Relaxed surfaces of Lu2Pd2Mg (P4/mbm)

Miller indices refer to the conventional cell with roughly a = 7.5 Å, c = 3.7 Å. A slab's termination, or an adsorbate's site, needn't be the most stable one. Unless it was free, the lattice is the bulk crystal's, which may come from another functional.

A (201) slab with C added as an adsorbate (1 C, 12 Lu, 6 Mg and 12 Pd atoms), relaxed in RPBE with the first 16 atoms held:
31
Lattice="7.6807 0 0 0 10.7569 0 0 0 22.0577" pbc="T T F"
Pd 6.483 1.997 6.582
Pd 5.038 7.375 6.582
Lu 5.02 4.44 6.775
Lu 6.501 9.818 6.775
Mg 3.855 1.232 7.147
Mg 7.666 6.611 7.147
Pd 1.086 0.505 7.72
Lu 1.26 3.439 7.652
Pd 2.755 5.884 7.72
Lu 2.581 8.818 7.652
Pd 6.644 4.554 9.021
Pd 4.877 9.933 9.021
Lu 6.392 1.621 9.341
Lu 5.129 6.999 9.341
Mg 3.84 3.849 9.779
Mg 0 9.227 9.779
Lu 2.592 0.73 10.155
Lu 1.345 6.091 10.192
Pd 1.054 3.165 10.555
Pd 2.736 8.551 10.563
Pd 6.692 7.118 11.707
Pd 4.96 1.801 11.785
Lu 6.391 4.263 11.903
Lu 5.192 9.586 11.989
Mg 0.049 1.089 12.415
Mg 3.849 6.672 12.643
Pd 2.591 0.175 12.845
Lu 2.742 3.145 12.81
C 3.247 8.805 12.778
Pd 1.182 5.493 12.924
Lu 1.1 8.415 13.138

A (201) slab with C added as an adsorbate (1 C, 12 Lu, 6 Mg and 12 Pd atoms), relaxed in RPBE with the first 16 atoms held:
31
Lattice="7.6807 0 0 0 10.7569 0 0 0 22.0577" pbc="T T F"
Pd 6.483 1.997 6.582
Pd 5.038 7.375 6.582
Lu 5.02 4.44 6.775
Lu 6.501 9.818 6.775
Mg 3.855 1.232 7.147
Mg 7.666 6.611 7.147
Pd 1.086 0.505 7.72
Lu 1.26 3.439 7.652
Pd 2.755 5.884 7.72
Lu 2.581 8.818 7.652
Pd 6.644 4.554 9.021
Pd 4.877 9.933 9.021
Lu 6.392 1.621 9.341
Lu 5.129 6.999 9.341
Mg 3.84 3.849 9.779
Mg 0 9.227 9.779
Lu 2.498 0.84 10.223
Lu 1.637 6.104 10.436
Pd 0.933 3.222 10.541
Pd 2.786 8.738 10.534
C 3.964 5.242 11.412
Lu 6.157 4.625 11.84
Pd 6.706 7.557 11.833
Pd 4.957 1.934 11.856
Lu 5.092 9.891 11.922
Mg 0.003 1.433 12.482
Lu 2.728 3.803 12.674
Mg 3.857 6.975 12.681
Lu 1.242 8.975 12.824
Pd 2.63 0.69 12.974
Pd 1 6.074 13.179

A (201) slab (12 Lu, 6 Mg and 12 Pd atoms), relaxed in RPBE with the first 16 atoms held:
30
Lattice="7.6807 0 0 0 10.7569 0 0 0 22.0577" pbc="T T F"
Pd 6.483 1.997 6.582
Pd 5.038 7.375 6.582
Lu 5.02 4.44 6.775
Lu 6.501 9.818 6.775
Mg 3.855 1.232 7.147
Mg 7.666 6.611 7.147
Pd 1.086 0.505 7.72
Lu 1.26 3.439 7.652
Pd 2.755 5.884 7.72
Lu 2.581 8.818 7.652
Pd 6.644 4.554 9.021
Pd 4.877 9.933 9.021
Lu 6.392 1.621 9.341
Lu 5.129 6.999 9.341
Mg 3.84 3.849 9.779
Mg 0 9.227 9.779
Lu 2.556 0.692 10.22
Lu 1.285 6.071 10.22
Pd 1.039 3.132 10.53
Pd 2.803 8.511 10.531
Pd 4.926 1.814 11.839
Pd 6.598 7.195 11.838
Lu 6.427 4.256 11.903
Lu 5.094 9.635 11.903
Mg 0.014 1.086 12.401
Mg 3.827 6.465 12.399
Lu 2.652 3.266 12.779
Lu 1.19 8.643 12.779
Pd 2.642 0.333 12.979
Pd 1.198 5.711 12.98

A (201) slab with CH3 added as an adsorbate (1 C, 3 H, 12 Lu, 6 Mg and 12 Pd atoms), relaxed in RPBE with the first 16 atoms held:
34
Lattice="7.6807 0 0 0 10.7569 0 0 0 22.0577" pbc="T T F"
Pd 6.483 1.997 6.582
Pd 5.038 7.375 6.582
Lu 5.02 4.44 6.775
Lu 6.501 9.818 6.775
Mg 3.855 1.232 7.147
Mg 7.666 6.611 7.147
Pd 1.086 0.505 7.72
Lu 1.26 3.439 7.652
Pd 2.755 5.884 7.72
Lu 2.581 8.818 7.652
Pd 6.644 4.554 9.021
Pd 4.877 9.933 9.021
Lu 6.392 1.621 9.341
Lu 5.129 6.999 9.341
Mg 3.84 3.849 9.779
Mg 0 9.227 9.779
Lu 2.535 0.745 10.19
Lu 1.26 6.075 10.199
Pd 2.77 8.544 10.516
Pd 1.017 3.179 10.647
Pd 4.95 1.7 11.721
Pd 6.588 7.208 11.804
Lu 5.067 9.61 11.903
Lu 6.268 4.277 12.056
Mg 3.783 6.507 12.321
Mg 0.041 1.134 12.4
Lu 1.18 8.626 12.783
Pd 2.628 0.342 12.929
Lu 2.92 3.346 12.873
Pd 1.164 5.664 12.907
C 4.823 4.164 14.263
H 5.826 4.522 14.575
H 4.732 3.173 14.764
H 4.141 4.853 14.804
